Relaxed structures: Fd-3m ZnGa2O4(110) on Ia-3 La2O3(110)

2 cells of ZnGa2O4(110) on 1 of La2O3(110), with [1-12] along [1-1-1]; the film is strained by −3.7% and −3.7% in the plane and +3.3% along its normal. The learned potential PET-MAD placed the film on the substrate, for up to three pairs of terminations. DFT then relaxed up to 6 Å on each side of the interface, with the rest of the substrate held and the rest of the film rigid, and the same atoms of each slab alone.

The interface (56 Ga, 40 La, 172 O and 28 Zn atoms), relaxed in r2SCAN+rVV10:
296
Lattice="9.8162 0 0 -3.2721 9.2548 0 0 0 56" pbc="T T F"
La 4.711 0.272 7.528
O 4.1 2.507 7.54
O 0.89 4.561 7.471
O 7.115 6.402 7.672
La 4.948 6.988 7.733
La 1.665 2.4 7.759
O 2.652 7.501 7.751
La -1.365 4.477 7.918
O -0.659 2.122 8.009
O 2.568 0.045 8.083
La 1.816 5.771 9.248
O 5.628 8.332 9.415
O 5.627 0.937 9.501
O 4.325 5.663 9.455
La -1.796 7.83 9.538
La 4.753 3.272 9.635
O 7.13 3.611 9.73
O -0.551 5.779 9.732
La 8.031 1.32 9.846
O 2.262 3.368 9.779
O -0.788 9.168 11.33
O 2.236 6.903 11.395
La 4.723 7.082 11.427
La 4.898 0.006 11.632
O -0.532 2.456 11.553
La -1.616 4.638 11.633
O 7.094 6.813 11.683
La 1.826 2.185 11.843
O 4.312 2.358 11.842
O 7.343 0.053 11.925
La -1.45 7.966 13.384
O 7.095 3.458 13.455
O -0.551 5.642 13.544
O 4.314 5.945 13.469
La 8.367 1.421 13.612
La 1.822 6.048 13.612
O 2.231 3.675 13.68
O 0.895 0.901 13.77
La 4.722 3.602 13.84
O 0.895 8.362 13.755
O 4.167 9.246 15.316
La 7.994 4.759 15.387
O -2.488 7.166 15.405
O 4.056 2.019 15.526
La 1.636 2.314 15.616
La 4.908 6.941 15.616
O -0.784 2.609 15.705
O 2.488 6.716 15.827
La 1.822 9.123 15.844
O 5.649 4.636 15.916
La 8.367 1.025 17.391
O 2.377 3.726 17.462
O -0.895 5.52 17.477
O 1.041 0.953 17.552
La 4.722 3.207 17.62
La -1.823 7.834 17.62
O 0.551 8.241 17.687
O 5.993 1.169 17.777
La 1.45 5.916 17.848
O 5.503 7.937 17.762
O 5.76 4.558 19.323
O 8.775 2.271 19.413
La 1.45 2.446 19.395
O 2.721 7.071 19.534
La 4.908 0 19.623
La -1.636 4.627 19.623
O 3.823 2.184 19.713
O -2.231 6.984 19.834
O 0.784 4.697 19.924
La 5.095 6.809 19.852
La 5.113 3.343 21.439
O 1.028 1.323 21.478
O 0.536 8.076 21.454
O 5.974 1.028 21.589
La 8.345 1.435 21.611
La 1.825 6.047 21.606
O 5.481 8.315 21.697
O 7.472 3.769 21.763
O 4.183 5.533 21.784
La -1.83 8.235 21.862
La 4.683 0.104 23.449
O 1.007 4.605 23.356
O 4.016 2.609 23.496
La 1.646 2.296 23.598
O 7.267 6.725 23.601
La 4.896 6.945 23.607
O 2.495 7.228 23.666
O 9.044 2.06 23.848
La -1.436 4.595 23.886
O -0.949 9.244 23.906
O 6.869 3.584 25.229
O 5.708 1.043 25.307
La 1.823 5.722 25.343
O -0.379 6.108 25.482
O 4.274 5.619 25.634
O 5.293 8.368 25.602
La 7.854 1.429 25.665
La 4.731 3.125 25.693
La -1.812 7.796 25.7
O 2.11 3.258 25.862
Ga 4.643 7.027 26.851
O 2.099 0.544 26.957
Ga 1.257 2.146 27.092
O 2.628 7.671 27.149
O -0.504 2.94 27.236
O 6.486 6.641 27.362
Zn 6.722 5.016 28.419
Zn 3.29 0.248 28.471
O 5.079 0.977 28.539
O 6.716 3.054 28.511
O 3.488 5.684 28.519
Ga 1.813 6.729 28.625
O 0.176 7.599 28.594
O 4.731 7.976 28.597
Zn 6.652 8.229 28.632
Ga 3.115 8.946 28.607
O 0.032 0.906 28.712
O 1.65 3.067 28.69
Ga 0.051 4.212 28.712
O -1.267 5.413 28.704
Ga 8.327 2.078 28.779
Zn 3.217 3.98 29.075
O 1.035 5.439 29.842
O 7.344 0.91 29.902
Ga 5.814 2.069 29.961
Ga -0.658 6.628 30.006
O 2.629 7.739 30.018
O -0.58 3.06 30.094
Ga 4.264 6.682 30.064
Ga 0.946 1.867 30.152
O 5.81 5.524 30.213
O 2.553 0.842 30.257
O 4.279 3.12 30.301
O -2.241 7.731 30.254
Zn 8.224 0.308 31.573
O 5.091 0.995 31.605
Ga 3.432 1.958 31.635
O 1.769 2.985 31.613
O 6.55 3.081 31.588
Ga 5.078 4.322 31.625
Zn 1.728 4.915 31.632
O 3.551 5.533 31.594
O -1.438 5.614 31.613
Ga 6.709 6.608 31.59
O 5.041 7.643 31.606
O 0.027 7.671 31.603
Ga -1.471 8.9 31.622
O 0.259 0.859 31.663
Zn 8.333 3.723 31.683
Zn 1.807 8.35 31.662
O 2.551 0.873 32.972
O 4.3 3.101 32.972
O 5.823 5.5 32.972
O -2.245 7.728 32.972
Ga 0.971 1.986 33.126
Ga 5.879 1.987 33.126
Ga -0.666 6.614 33.126
Ga 4.243 6.613 33.126
O 7.458 0.872 33.278
O -0.607 3.1 33.278
O 0.914 5.499 33.278
O 2.665 7.728 33.278
Zn 3.367 0.292 34.645
O 5.19 0.902 34.645
O 0.187 0.975 34.645
Ga 8.332 1.987 34.645
O 6.664 2.998 34.645
O 1.661 3.071 34.644
Zn 3.482 3.682 34.645
Ga 0.154 4.299 34.645
Zn 6.639 4.92 34.645
O -1.354 5.529 34.645
O 3.459 5.603 34.645
Ga 1.788 6.614 34.645
O 0.12 7.626 34.645
O 4.933 7.698 34.644
Zn 6.755 8.309 34.645
Ga 3.426 8.927 34.645
O 7.459 0.873 36.011
O -0.609 3.101 36.011
O 0.915 5.5 36.011
O 2.664 7.728 36.011
Ga 0.971 1.987 36.165
Ga 5.879 1.986 36.164
Ga -0.665 6.613 36.164
Ga 4.243 6.614 36.165
O 2.55 0.872 36.316
O 4.301 3.1 36.317
O 5.822 5.499 36.316
O -2.243 7.728 36.317
Zn 8.275 0.292 37.684
O 0.282 0.902 37.683
O 5.095 0.975 37.683
Ga 3.424 1.987 37.683
O 1.756 2.998 37.684
O 6.569 3.071 37.682
Zn 8.391 3.682 37.683
Ga 5.062 4.299 37.684
Zn 1.731 4.92 37.684
O 3.554 5.529 37.683
O -1.449 5.603 37.683
Ga 6.696 6.614 37.683
O 5.028 7.626 37.684
O 0.025 7.698 37.682
Zn 1.846 8.309 37.683
Ga -1.482 8.927 37.684
O 2.551 0.873 39.05
O 4.3 3.101 39.049
O 5.823 5.5 39.05
O -2.245 7.728 39.049
Ga 0.971 1.986 39.203
Ga 5.879 1.987 39.203
Ga -0.666 6.614 39.203
Ga 4.243 6.613 39.203
O 7.458 0.872 39.355
O -0.607 3.1 39.355
O 0.914 5.499 39.355
O 2.665 7.728 39.355
Zn 3.367 0.292 40.722
O 5.19 0.902 40.722
O 0.187 0.975 40.722
Ga 8.332 1.987 40.722
O 6.664 2.998 40.722
O 1.661 3.071 40.721
Zn 3.482 3.682 40.722
Ga 0.154 4.299 40.722
Zn 6.639 4.92 40.722
O -1.354 5.529 40.722
O 3.459 5.603 40.722
Ga 1.788 6.614 40.722
O 0.12 7.626 40.722
O 4.933 7.698 40.721
Zn 6.755 8.309 40.722
Ga 3.426 8.927 40.722
O 7.459 0.873 42.088
O -0.609 3.101 42.088
O 0.915 5.5 42.088
O 2.664 7.728 42.088
Ga 0.971 1.987 42.242
Ga 5.879 1.986 42.241
Ga -0.665 6.613 42.241
Ga 4.243 6.614 42.242
O 2.55 0.872 42.393
O 4.301 3.1 42.394
O 5.822 5.499 42.393
O -2.243 7.728 42.394
O 0.266 0.885 43.738
O 1.773 3.017 43.739
Zn 8.338 3.717 43.71
O 3.538 5.513 43.738
O 5.045 7.644 43.739
Zn 1.794 8.344 43.71
Zn 8.239 0.317 43.773
O 5.106 0.988 43.762
Ga 3.436 1.958 43.756
O 6.561 3.05 43.762
Ga 5.09 4.299 43.754
Zn 1.694 4.944 43.773
O -1.438 5.615 43.762
Ga 6.708 6.586 43.756
O 0.017 7.677 43.762
Ga -1.454 8.926 43.754
O 2.526 0.888 45.149
O 4.302 3.102 45.087
O 5.798 5.515 45.149
O -2.242 7.73 45.087
Ga 0.971 1.984 45.202
Ga 4.243 6.612 45.202
O -0.586 3.084 45.325
O 2.687 7.712 45.325
Ga 5.847 2.01 45.39
Ga -0.697 6.638 45.39
O 7.467 0.864 45.514
O 0.923 5.491 45.514
Zn 3.363 3.762 46.527
Zn 6.635 8.389 46.527
O 5.156 0.856 46.748
Ga 8.286 2.144 46.717
Ga -0.015 4.29 46.714
O -1.389 5.483 46.748
Ga 1.742 6.771 46.717
Ga 3.257 8.918 46.714
O 0.067 0.979 46.754
O 6.705 3.045 46.75
O 1.615 3.178 46.754
O 3.339 5.607 46.754
O 0.161 7.672 46.75
O 4.887 7.806 46.754
Zn 3.347 0.306 47.129
Zn 6.619 4.934 47.129
Ga 1.01 1.962 48.125
O -0.524 3.04 48.149
Ga 4.282 6.589 48.125
O 2.748 7.668 48.149
O 2.376 1.001 48.603
O 5.648 5.628 48.603

The strained slab of Fd-3m ZnGa2O4(110) alone (56 Ga, 112 O and 28 Zn atoms), relaxed in r2SCAN+rVV10:
196
Lattice="9.8162 0 0 -3.2721 9.2548 0 0 0 35.84" pbc="T T F"
O 2.294 0.849 7.001
O 6.189 6.517 7.438
Ga 0.965 1.85 7.503
O -0.527 2.99 7.459
O 2.836 7.804 7.465
Ga 4.435 6.85 7.611
Zn 3.329 0.322 8.504
Zn 6.695 5.036 8.655
O 3.433 5.629 8.662
Zn 6.747 8.132 8.725
O 1.634 3.106 8.818
O 6.696 3.132 8.839
Ga 1.797 6.781 8.821
O 0.213 7.678 8.828
O 0.038 0.865 8.862
O 5.114 0.944 8.885
Ga 8.272 2.147 8.886
Ga 0.045 4.259 8.883
O -1.284 5.487 8.866
Ga 3.203 9 8.992
Zn 3.311 3.834 9.114
O 4.832 7.962 9.105
O 1.021 5.475 10.035
O 7.407 0.981 10.146
Ga 5.824 2.114 10.218
Ga -0.642 6.667 10.207
O -0.573 3.075 10.261
O 2.625 7.705 10.294
Ga 0.946 1.92 10.382
O -2.24 7.738 10.445
O 2.539 0.886 10.455
O 4.27 3.166 10.534
O 5.78 5.551 10.466
Ga 4.25 6.712 10.466
Zn 8.241 0.346 11.817
O 5.096 1.025 11.845
O 1.754 3.018 11.843
O 6.556 3.103 11.845
Zn 1.696 4.945 11.832
O -1.424 5.629 11.828
Ga 6.729 6.623 11.828
O 0.017 7.691 11.833
Ga -1.47 8.928 11.822
O 0.267 0.89 11.879
Ga 3.423 1.98 11.852
Zn 8.356 3.726 11.881
Ga 5.078 4.334 11.876
O 3.533 5.549 11.858
O 5.055 7.679 11.921
Zn 1.782 8.384 11.915
O 2.551 0.893 13.209
O 4.3 3.121 13.209
O 5.823 5.521 13.209
O -2.245 7.749 13.209
Ga 0.971 2.006 13.362
Ga 5.879 2.007 13.363
Ga -0.665 6.635 13.363
Ga 4.243 6.634 13.362
O 7.458 0.892 13.514
O -0.607 3.121 13.515
O 0.914 5.52 13.514
O 2.665 7.748 13.515
Zn 3.367 0.313 14.882
O 5.19 0.922 14.881
O 0.187 0.996 14.881
Ga 8.332 2.007 14.881
O 6.664 3.019 14.881
O 1.661 3.091 14.881
Zn 3.482 3.702 14.881
Ga 0.154 4.32 14.881
Zn 6.639 4.94 14.882
O -1.354 5.549 14.881
O 3.459 5.623 14.881
Ga 1.788 6.634 14.881
O 0.12 7.646 14.881
O 4.933 7.719 14.881
Zn 6.754 8.329 14.881
Ga 3.426 8.947 14.881
O 7.459 0.893 16.247
O -0.609 3.121 16.247
O 0.915 5.521 16.247
O 2.664 7.749 16.247
Ga 0.971 2.007 16.401
Ga 5.879 2.006 16.4
Ga -0.665 6.634 16.4
Ga 4.243 6.635 16.401
O 2.55 0.892 16.553
O 4.301 3.121 16.553
O 5.822 5.52 16.553
O -2.243 7.748 16.553
Zn 8.275 0.313 17.92
O 0.282 0.922 17.92
O 5.095 0.996 17.92
Ga 3.424 2.007 17.919
O 1.756 3.019 17.92
O 6.569 3.091 17.919
Zn 8.39 3.702 17.92
Ga 5.062 4.32 17.92
Zn 1.731 4.94 17.92
O 3.554 5.549 17.92
O -1.449 5.623 17.92
Ga 6.696 6.634 17.919
O 5.028 7.646 17.92
O 0.025 7.719 17.919
Zn 1.846 8.329 17.92
Ga -1.482 8.947 17.92
O 2.551 0.893 19.286
O 4.3 3.121 19.286
O 5.823 5.521 19.286
O -2.245 7.749 19.286
Ga 0.971 2.006 19.439
Ga 5.879 2.007 19.44
Ga -0.665 6.635 19.44
Ga 4.243 6.634 19.439
O 7.458 0.892 19.591
O -0.607 3.121 19.592
O 0.914 5.52 19.591
O 2.665 7.748 19.592
Zn 3.367 0.313 20.959
O 5.19 0.922 20.958
O 0.187 0.996 20.958
Ga 8.332 2.007 20.958
O 6.664 3.019 20.958
O 1.661 3.091 20.957
Zn 3.482 3.702 20.958
Ga 0.154 4.32 20.958
Zn 6.639 4.94 20.959
O -1.354 5.549 20.958
O 3.459 5.623 20.958
Ga 1.788 6.634 20.958
O 0.12 7.646 20.958
O 4.933 7.719 20.957
Zn 6.754 8.329 20.958
Ga 3.426 8.947 20.958
O 7.459 0.893 22.324
O -0.609 3.121 22.324
O 0.915 5.521 22.324
O 2.664 7.749 22.324
Ga 0.971 2.007 22.478
Ga 5.879 2.006 22.477
Ga -0.665 6.634 22.477
Ga 4.243 6.635 22.478
O 2.55 0.892 22.63
O 4.301 3.121 22.63
O 5.822 5.52 22.63
O -2.243 7.748 22.63
Zn 8.338 3.737 23.946
Zn 1.794 8.364 23.946
Zn 8.239 0.337 24.009
O 0.266 0.906 23.974
O 5.106 1.008 23.999
Ga 3.436 1.979 23.992
O 1.773 3.037 23.976
O 6.561 3.07 23.999
Ga 5.09 4.319 23.991
Zn 1.695 4.964 24.009
O 3.538 5.533 23.974
O -1.438 5.636 23.999
Ga 6.708 6.606 23.992
O 0.016 7.697 23.999
O 5.045 7.664 23.976
Ga -1.454 8.947 23.991
O 4.302 3.123 25.324
O -2.242 7.75 25.324
O 2.526 0.908 25.385
Ga 0.971 2.005 25.438
O 5.798 5.535 25.385
Ga 4.243 6.632 25.438
Ga 5.847 2.031 25.627
O -0.586 3.105 25.561
Ga -0.697 6.658 25.627
O 2.687 7.732 25.561
O 7.467 0.884 25.75
O 0.923 5.511 25.75
Zn 3.363 3.782 26.763
Zn 6.635 8.409 26.763
O 5.156 0.876 26.984
O 0.067 1 26.991
Ga 8.286 2.164 26.953
O 6.705 3.065 26.986
O 1.615 3.199 26.991
Ga -0.015 4.311 26.951
O -1.389 5.503 26.984
O 3.339 5.627 26.991
Ga 1.742 6.792 26.953
O 0.161 7.693 26.986
O 4.887 7.826 26.991
Ga 3.257 8.938 26.951
Zn 3.347 0.327 27.366
Zn 6.619 4.954 27.366
Ga 1.01 1.982 28.361
O -0.524 3.061 28.386
Ga 4.282 6.61 28.361
O 2.748 7.688 28.386
O 2.376 1.022 28.84
O 5.648 5.649 28.84

The interface (56 Ga, 40 La, 172 O and 28 Zn atoms), relaxed in r2SCAN+rVV10:
296
Lattice="9.8162 0 0 -3.2721 9.2548 0 0 0 56" pbc="T T F"
O 5.573 0.933 7.436
La 1.867 5.608 7.386
O 5.866 8.563 7.482
La 4.71 3.201 7.625
O 4.21 5.542 7.568
La -1.835 7.83 7.593
O -0.43 5.976 7.676
La 7.859 1.274 7.788
O 2.182 3.456 7.789
O 6.941 3.511 7.883
O -0.828 9.176 9.101
La 4.751 7.072 9.184
O 2.235 6.875 9.266
O -0.577 2.401 9.411
La -1.573 4.601 9.406
O 7.155 6.83 9.507
La 1.604 9.248 9.457
La 1.767 2.192 9.719
O 4.268 2.349 9.738
O 7.274 0.117 9.753
O 7.106 3.474 11.33
O 4.337 5.976 11.319
La -1.453 7.955 11.297
O -0.543 5.659 11.44
La 8.341 1.429 11.495
La 1.822 6.041 11.496
O 0.886 0.883 11.646
O 2.224 3.686 11.568
O 0.866 8.359 11.632
La 4.739 3.617 11.704
La 7.994 4.759 13.248
O 4.167 9.246 13.176
O -2.488 7.166 13.266
O 4.056 2.019 13.387
La 1.636 2.314 13.476
La 4.908 6.941 13.476
O -0.784 2.609 13.566
O 2.488 6.716 13.687
La 1.822 9.123 13.705
O 5.649 4.636 13.777
La 8.367 1.025 15.252
O 2.377 3.726 15.323
O -0.895 5.52 15.337
O 1.041 0.953 15.412
La 4.722 3.207 15.48
La -1.823 7.834 15.48
O 0.551 8.241 15.548
O 5.993 1.169 15.638
O 5.503 7.937 15.623
La 1.45 5.916 15.708
O 5.76 4.558 17.184
O 8.775 2.271 17.273
La 1.45 2.446 17.256
O 2.721 7.071 17.394
La 4.908 0 17.484
La -1.636 4.627 17.484
O 3.823 2.184 17.573
La 5.095 6.809 17.712
O -2.231 6.984 17.695
O 0.784 4.697 17.784
O 1.041 1.318 19.345
La 5.095 3.339 19.259
O 0.551 8.085 19.33
O 5.993 1.014 19.42
La 8.367 1.421 19.488
La 1.822 6.048 19.488
O 7.439 3.735 19.63
O 4.167 5.529 19.645
O 5.503 8.302 19.555
La -1.823 8.23 19.716
O 0.911 4.629 21.207
La 4.704 0.126 21.265
O 4.056 2.544 21.282
O 7.333 6.624 21.409
La 1.656 2.293 21.488
La 4.906 6.942 21.479
O 2.474 7.233 21.599
O 9.042 2.089 21.679
La -1.428 4.502 21.714
O -0.912 9.239 21.743
O 5.734 0.915 23.31
La 1.81 5.635 23.299
O 4.279 5.614 23.415
O 5.645 8.319 23.36
La 4.734 3.262 23.496
La 8.046 1.273 23.649
O 2.18 3.288 23.645
O 7.153 3.614 23.59
La -1.789 7.763 23.551
O -0.521 5.716 23.706
O 2.637 0.062 24.859
La 4.811 7.045 25.231
O -0.493 2.348 25.348
O 6.964 6.487 25.321
La 4.959 0.214 25.447
O 2.256 6.896 25.385
O 4.185 2.354 25.512
La 8.098 4.549 25.499
La 1.921 2.008 25.621
O 7.484 0.101 25.88
Ga 8.394 1.47 26.872
O 7.162 2.876 26.942
Ga 2.208 6.685 27.213
O 3.887 5.548 27.294
O 0.336 0.716 27.372
O 1.309 8.368 27.546
O 1.447 5.132 28.023
Zn 6.301 3.488 28.496
Ga 3.091 4.238 28.598
Zn -0.273 8.342 28.635
Zn 6.06 0.004 28.706
O 7.902 0.634 28.681
O 2.801 1.011 28.652
O -0.387 2.867 28.71
O 4.445 3.035 28.713
O 6.328 5.413 28.753
O -2.016 7.64 28.751
Ga 6.342 8.807 28.772
Ga 1.165 1.807 28.856
Ga 4.715 6.267 28.861
O 3.117 7.357 28.865
Zn -0.037 4.659 29.071
O 2.087 3.13 29.926
O 5.512 7.582 30.01
Ga 8.535 1.846 30.142
Ga 3.745 1.916 30.068
O 3.638 5.301 30.137
Ga 7.153 6.465 30.096
O 0.324 0.749 30.179
O 5.292 0.748 30.326
O 7.038 2.991 30.345
O 0.602 7.566 30.344
O -1.12 5.357 30.397
Ga 2.254 6.583 30.363
O 3.04 0.815 31.679
O 7.831 0.857 31.72
Ga 6.175 1.876 31.701
O -0.476 2.944 31.714
O 4.508 2.86 31.711
Zn 1.354 3.535 31.718
Ga 7.831 4.165 31.723
O 6.361 5.427 31.708
O 1.352 5.479 31.712
Ga -0.325 6.507 31.746
O -1.983 7.49 31.717
Zn 4.702 8.207 31.694
Ga 1.265 8.845 31.711
Zn 1.258 0.141 31.763
Zn 4.579 4.755 31.774
O 2.853 7.637 31.803
O 5.325 0.751 33.08
O 7.079 2.987 33.08
O -1.22 5.378 33.08
O 0.535 7.614 33.08
Ga 3.748 1.868 33.234
Ga 8.655 1.868 33.233
Ga 2.111 6.496 33.233
Ga 7.02 6.496 33.234
O 0.416 0.752 33.386
O 2.17 2.986 33.385
O 3.688 5.379 33.386
O 5.443 7.613 33.385
Zn 6.145 0.174 34.752
O 7.964 0.792 34.753
O 2.955 0.857 34.753
Ga 1.292 1.87 34.753
O -0.368 2.881 34.752
O 4.44 2.946 34.753
Zn 6.26 3.563 34.753
Ga 2.93 4.181 34.752
Zn -0.399 4.802 34.752
O 1.419 5.42 34.753
O 6.227 5.485 34.753
Ga 4.565 6.497 34.753
O 2.904 7.508 34.752
O -2.104 7.574 34.753
Zn -0.284 8.191 34.753
Ga 6.202 8.809 34.752
O 0.417 0.751 36.118
O 2.171 2.987 36.119
O 3.689 5.378 36.118
O 5.443 7.614 36.119
Ga 3.747 1.868 36.272
Ga 8.656 1.868 36.273
Ga 2.112 6.496 36.273
Ga 7.019 6.496 36.272
O 5.324 0.752 36.425
O 7.079 2.986 36.424
O -1.22 5.379 36.425
O 0.534 7.613 36.424
Zn 1.237 0.174 37.791
O 3.056 0.792 37.791
O 7.863 0.857 37.791
Ga 6.201 1.87 37.791
O -0.468 2.946 37.791
O 4.54 2.881 37.79
Zn 1.352 3.563 37.791
Ga 7.838 4.181 37.791
Zn 4.509 4.802 37.791
O 6.328 5.42 37.791
O 1.319 5.485 37.791
Ga -0.344 6.497 37.791
O -2.004 7.508 37.79
O 2.804 7.574 37.791
Zn 4.624 8.191 37.791
Ga 1.294 8.809 37.791
O 5.325 0.751 39.157
O 7.079 2.987 39.157
O -1.22 5.378 39.157
O 0.535 7.614 39.157
Ga 3.748 1.868 39.311
Ga 8.655 1.868 39.31
Ga 2.111 6.496 39.31
Ga 7.02 6.496 39.311
O 0.416 0.752 39.463
O 2.17 2.986 39.462
O 3.688 5.379 39.463
O 5.443 7.613 39.462
Zn 6.145 0.174 40.83
O 7.964 0.792 40.83
O 2.955 0.857 40.83
Ga 1.292 1.87 40.83
O -0.368 2.881 40.829
O 4.44 2.946 40.83
Zn 6.26 3.563 40.83
Ga 2.93 4.181 40.829
Zn -0.399 4.802 40.83
O 1.419 5.42 40.83
O 6.227 5.485 40.83
Ga 4.565 6.497 40.83
O 2.904 7.508 40.829
O -2.104 7.574 40.83
Zn -0.284 8.191 40.83
Ga 6.202 8.809 40.829
O 0.417 0.751 42.195
O 2.171 2.987 42.196
O 3.689 5.378 42.195
O 5.443 7.614 42.196
Ga 3.747 1.868 42.349
Ga 8.656 1.868 42.35
Ga 2.112 6.496 42.35
Ga 7.019 6.496 42.349
O 5.324 0.752 42.502
O 7.079 2.986 42.501
O -1.22 5.379 42.502
O 0.534 7.613 42.501
Zn 1.287 0.136 43.818
O 7.852 0.837 43.846
O -0.457 2.968 43.847
Zn 4.559 4.764 43.818
O 1.308 5.465 43.846
O 2.815 7.596 43.847
O 3.064 0.807 43.87
Ga 6.191 1.896 43.862
O 4.523 2.866 43.87
Zn 1.387 3.537 43.881
Ga 7.808 4.183 43.864
O 6.336 5.434 43.87
Ga -0.354 6.523 43.862
O -2.021 7.493 43.87
Zn 4.659 8.164 43.881
Ga 1.264 8.81 43.864
O 5.325 0.754 45.195
O -1.219 5.381 45.195
Ga 8.654 1.868 45.309
O 7.102 2.968 45.257
Ga 2.11 6.495 45.309
O 0.557 7.596 45.257
O 0.393 0.767 45.432
O 3.666 5.395 45.432
Ga 3.781 1.846 45.498
Ga 7.053 6.474 45.498
O 2.16 2.991 45.621
O 5.432 7.619 45.621
Zn 6.26 0.088 46.635
Zn -0.284 4.716 46.635
Ga 1.34 1.707 46.822
Ga 3.094 4.191 46.824
Ga 4.612 6.334 46.822
Ga 6.366 8.818 46.824
O 8.007 0.681 46.862
O 2.923 0.81 46.855
O -0.252 2.874 46.862
O 4.47 3 46.858
O 1.463 5.308 46.862
O 6.195 5.437 46.855
O 3.021 7.501 46.862
O -2.074 7.627 46.858
Zn 6.279 3.549 47.237
Zn -0.265 8.176 47.237
Ga 8.619 1.897 48.233
Ga 2.075 6.525 48.233
O 0.331 0.81 48.257
O 3.603 5.438 48.257
O 7.258 2.865 48.711
O 0.714 7.492 48.711
